Relaxed surfaces of MgZn4O5 (I4/m)

Miller indices refer to the conventional cell with roughly a = 6.7 Å, c = 4.2 Å. A slab's termination, or an adsorbate's site, needn't be the most stable one. Unless it was free, the lattice is the bulk crystal's, which may come from another functional.

A (310) slab (5 Mg, 25 O and 20 Zn atoms), relaxed in r2SCAN+rVV10:
50
Lattice="4.2406 0 0 2.1203 10.6134 0 0 0 22.8595" pbc="T T F"
O 0 0.001 7.151
O 2.12 2.122 7.16
Mg 4.241 2.122 7.216
O 4.241 4.247 7.169
Zn 2.12 4.253 7.228
O 2.12 6.368 7.155
Zn 4.241 6.363 7.201
Zn 2.12 8.502 7.206
O 4.241 8.489 7.194
Zn 4.241 10.602 7.208
Zn 2.12 2.111 9.287
O 4.241 2.116 9.28
O 2.12 4.255 9.335
Zn 4.241 4.266 9.299
Zn 2.12 6.375 9.295
O 4.241 6.395 9.314
O 2.12 8.489 9.317
Mg 4.241 8.485 9.311
Zn 2.12 10.606 9.307
O 4.241 10.583 9.314
Zn 2.12 0.014 11.429
O 4.241 0.007 11.446
O 2.12 2.147 11.413
Zn 4.241 2.126 11.409
Mg 2.12 4.245 11.43
O 4.241 4.245 11.43
O 2.12 6.344 11.447
Zn 2.12 8.476 11.431
O 4.241 8.484 11.414
Zn 4.241 6.364 11.45
O 2.12 0.002 13.542
Mg 4.241 0.005 13.549
O 4.241 2.096 13.546
O 2.12 4.236 13.525
O 2.12 8.521 13.545
Zn 2.12 2.116 13.565
Zn 4.241 4.224 13.56
Zn 2.12 6.38 13.573
O 4.241 6.375 13.579
Zn 4.241 8.498 13.553
Zn 2.12 4.237 15.631
Mg 4.241 6.369 15.644
O 0 0.001 15.665
O 2.12 2.123 15.705
Zn 4.241 2.127 15.658
O 4.241 4.244 15.691
O 2.12 6.368 15.699
Zn 2.12 8.502 15.652
O 4.241 8.49 15.709
Zn 4.241 10.602 15.653

A (001) slab (5 Mg, 25 O and 20 Zn atoms), relaxed in r2SCAN+rVV10:
50
Lattice="6.7125 0 0 0 6.7125 0 0 0 22.8013" pbc="T T F"
O 4.703 0.669 7.134
O 0.669 2.01 7.134
O 6.043 4.703 7.134
O 2.01 6.043 7.134
Mg 0 0 7.2
Zn 2.708 1.343 7.183
Zn 5.37 2.708 7.183
O 3.356 3.356 7.163
Zn 1.343 4.004 7.183
Zn 4.004 5.37 7.183
O 0 0 9.277
Zn 4.694 0.66 9.269
O 2.696 1.364 9.287
Zn 0.66 2.018 9.269
O 5.348 2.696 9.287
Mg 3.356 3.356 9.292
O 1.364 4.016 9.287
Zn 6.053 4.694 9.269
O 4.016 5.348 9.287
Zn 2.018 6.053 9.269
Mg 0 0 11.401
O 4.721 0.657 11.401
Zn 2.697 1.336 11.401
O 0.657 1.991 11.401
Zn 5.376 2.697 11.401
O 3.356 3.356 11.401
Zn 1.336 4.016 11.401
O 6.056 4.721 11.401
Zn 4.016 5.376 11.401
O 1.991 6.056 11.401
O 0 0 13.524
Zn 4.694 0.66 13.532
O 2.696 1.364 13.514
Zn 0.66 2.018 13.532
O 5.348 2.696 13.514
Mg 3.356 3.356 13.51
O 1.364 4.016 13.514
Zn 6.053 4.694 13.532
O 4.016 5.348 13.514
Zn 2.018 6.053 13.532
Mg 0 0 15.601
Zn 2.708 1.343 15.619
Zn 5.37 2.708 15.619
O 3.356 3.356 15.639
Zn 1.343 4.004 15.619
Zn 4.004 5.37 15.619
O 4.703 0.669 15.668
O 0.669 2.01 15.668
O 6.043 4.703 15.668
O 2.01 6.043 15.668

A (110) slab (3 Mg, 15 O and 12 Zn atoms), relaxed in r2SCAN+rVV10:
30
Lattice="4.2406 0 0 2.1203 4.7465 0 0 0 27.5932" pbc="T T F"
O 2.12 1.104 7.194
Zn 4.241 1.131 7.262
Zn 2.12 2.82 8.15
O 4.241 2.854 8.189
O 2.12 4.692 8.944
Mg 4.241 4.733 8.946
O 2.12 1.849 10.044
Zn 4.241 1.906 10.043
Zn 2.12 3.783 10.942
O 4.241 3.811 10.925
Zn 2.12 0.945 11.905
O 4.241 0.928 11.906
Zn 4.241 2.856 12.839
O 2.12 2.874 12.865
Mg 0 0 13.797
O 2.12 0 13.797
O 4.241 1.873 14.728
Zn 2.12 1.891 14.754
O 2.12 3.818 15.687
Zn 4.241 3.801 15.688
O 2.12 0.935 16.668
Zn 4.241 0.964 16.651
O 4.241 2.898 17.549
Zn 2.12 2.841 17.55
Mg 2.12 0.014 18.647
O 4.241 0.055 18.65
O 2.12 1.892 19.405
Zn 4.241 1.926 19.444
Zn 2.12 3.616 20.332
O 4.241 3.642 20.399

A (310) slab (8 Mg, 40 O and 32 Zn atoms), relaxed in r2SCAN+rVV10 with the first 20 atoms held:
80
Lattice="4.2406 0 0 2.1203 10.6134 0 0 0 29.2276" pbc="T T F"
O 2.12 4.238 13.528
Zn 4.241 4.232 13.55
O 2.12 8.515 13.545
Zn 4.241 8.493 13.539
Mg 0 0 13.552
O 2.12 0 13.552
Zn 2.12 2.12 13.566
O 4.241 2.098 13.56
Zn 2.12 6.382 13.555
O 4.241 6.376 13.577
O 2.12 2.13 15.7
Zn 4.241 2.136 15.678
Zn 2.12 4.248 15.661
O 4.241 4.27 15.668
O 2.12 6.368 15.675
Mg 4.241 6.368 15.675
Zn 2.12 8.488 15.689
O 4.241 8.466 15.683
O 2.12 10.606 15.651
Zn 4.241 10.6 15.673
O 2.12 2.12 7.161
Mg 4.241 2.119 7.217
O 4.241 4.245 7.168
Zn 2.12 4.251 7.228
O 2.12 6.366 7.154
Zn 4.241 6.362 7.201
Zn 2.12 8.5 7.206
O 4.241 8.488 7.194
O 2.12 10.612 7.152
Zn 4.241 10.6 7.21
Zn 2.12 2.108 9.288
O 4.241 2.114 9.282
O 2.12 4.251 9.334
Zn 4.241 4.263 9.297
Zn 2.12 6.373 9.292
O 4.241 6.394 9.312
O 2.12 8.489 9.317
Mg 4.241 8.485 9.31
Zn 2.12 10.606 9.308
O 4.241 10.584 9.316
Zn 2.12 0.015 11.434
O 2.12 2.145 11.417
Zn 4.241 2.125 11.415
Mg 2.12 4.243 11.429
O 4.241 4.242 11.426
O 2.12 6.341 11.437
Zn 4.241 6.363 11.446
Zn 2.12 8.477 11.431
O 4.241 8.485 11.408
O 4.241 0.009 11.451
O 2.12 0.027 17.791
Zn 4.241 0.005 17.781
Mg 2.12 2.125 17.798
O 4.241 2.126 17.802
O 2.12 4.223 17.811
Zn 4.241 4.243 17.813
Zn 2.12 6.353 17.793
O 4.241 6.359 17.777
O 2.12 8.496 17.82
Zn 4.241 8.504 17.797
O 2.12 2.117 19.894
Zn 4.241 2.105 19.93
Zn 2.12 4.26 19.939
O 4.241 4.255 19.946
O 2.12 6.398 19.911
Zn 4.241 6.376 19.919
Mg 2.12 8.496 19.917
O 4.241 8.492 19.91
O 2.12 10.588 19.916
Zn 4.241 10.608 19.936
Zn 4.241 0.006 22.027
Zn 2.12 2.117 21.999
Mg 4.241 4.249 22.011
Zn 2.12 6.381 22.018
O 2.12 8.494 22.033
Zn 4.241 8.481 22.021
O 2.12 0.002 22.074
O 4.241 2.123 22.06
O 2.12 4.248 22.067
O 4.241 6.369 22.076

A (001) slab (8 Mg, 40 O and 32 Zn atoms), relaxed in r2SCAN+rVV10 with the first 20 atoms held:
80
Lattice="6.7125 0 0 0 6.7125 0 0 0 29.1622" pbc="T T F"
O 0 0 13.521
Zn 4.697 0.657 13.521
O 2.7 1.363 13.521
Zn 0.657 2.016 13.521
O 5.349 2.7 13.521
Mg 3.356 3.356 13.521
O 1.363 4.013 13.521
Zn 6.055 4.697 13.521
O 4.013 5.349 13.521
Zn 2.016 6.055 13.521
Mg 0 0 15.641
O 4.72 0.656 15.641
Zn 2.699 1.341 15.641
O 0.656 1.993 15.641
Zn 5.372 2.699 15.641
O 3.356 3.356 15.641
Zn 1.341 4.014 15.641
O 6.056 4.72 15.641
Zn 4.014 5.372 15.641
O 1.993 6.056 15.641
O 4.704 0.669 7.134
O 0.669 2.009 7.134
O 6.043 4.704 7.134
O 2.009 6.043 7.134
Mg 0 0 7.2
Zn 2.709 1.343 7.183
Zn 5.37 2.709 7.183
O 3.356 3.356 7.164
Zn 1.343 4.004 7.183
Zn 4.004 5.37 7.183
O 0 0 9.276
Zn 4.694 0.66 9.268
O 2.696 1.364 9.287
Zn 0.66 2.018 9.268
O 5.348 2.696 9.287
Mg 3.356 3.356 9.293
O 1.364 4.016 9.287
Zn 6.053 4.694 9.268
O 4.016 5.348 9.287
Zn 2.018 6.053 9.268
Mg 0 0 11.4
O 4.72 0.656 11.399
Zn 2.697 1.338 11.402
O 0.656 1.992 11.399
Zn 5.375 2.697 11.402
O 3.356 3.356 11.403
Zn 1.338 4.015 11.402
O 6.056 4.72 11.399
Zn 4.015 5.375 11.402
O 1.992 6.056 11.399
O 0 0 17.76
Zn 4.694 0.659 17.76
O 2.7 1.364 17.763
Zn 0.659 2.019 17.76
O 5.348 2.7 17.763
Mg 3.356 3.356 17.762
O 1.364 4.013 17.763
Zn 6.053 4.694 17.76
O 4.013 5.348 17.763
Zn 2.019 6.053 17.76
Mg 0 0 19.869
O 4.72 0.66 19.875
Zn 2.697 1.338 19.894
O 0.66 1.992 19.875
Zn 5.375 2.697 19.894
O 3.356 3.356 19.886
Zn 1.338 4.016 19.894
O 6.053 4.72 19.875
Zn 4.016 5.375 19.894
O 1.992 6.053 19.875
O 0 0 21.998
Zn 4.699 0.648 21.979
O 2.687 1.347 22.028
Zn 0.648 2.014 21.979
O 5.365 2.687 22.028
Mg 3.356 3.356 21.962
O 1.347 4.026 22.028
Zn 6.065 4.699 21.979
O 4.026 5.365 22.028
Zn 2.014 6.065 21.979
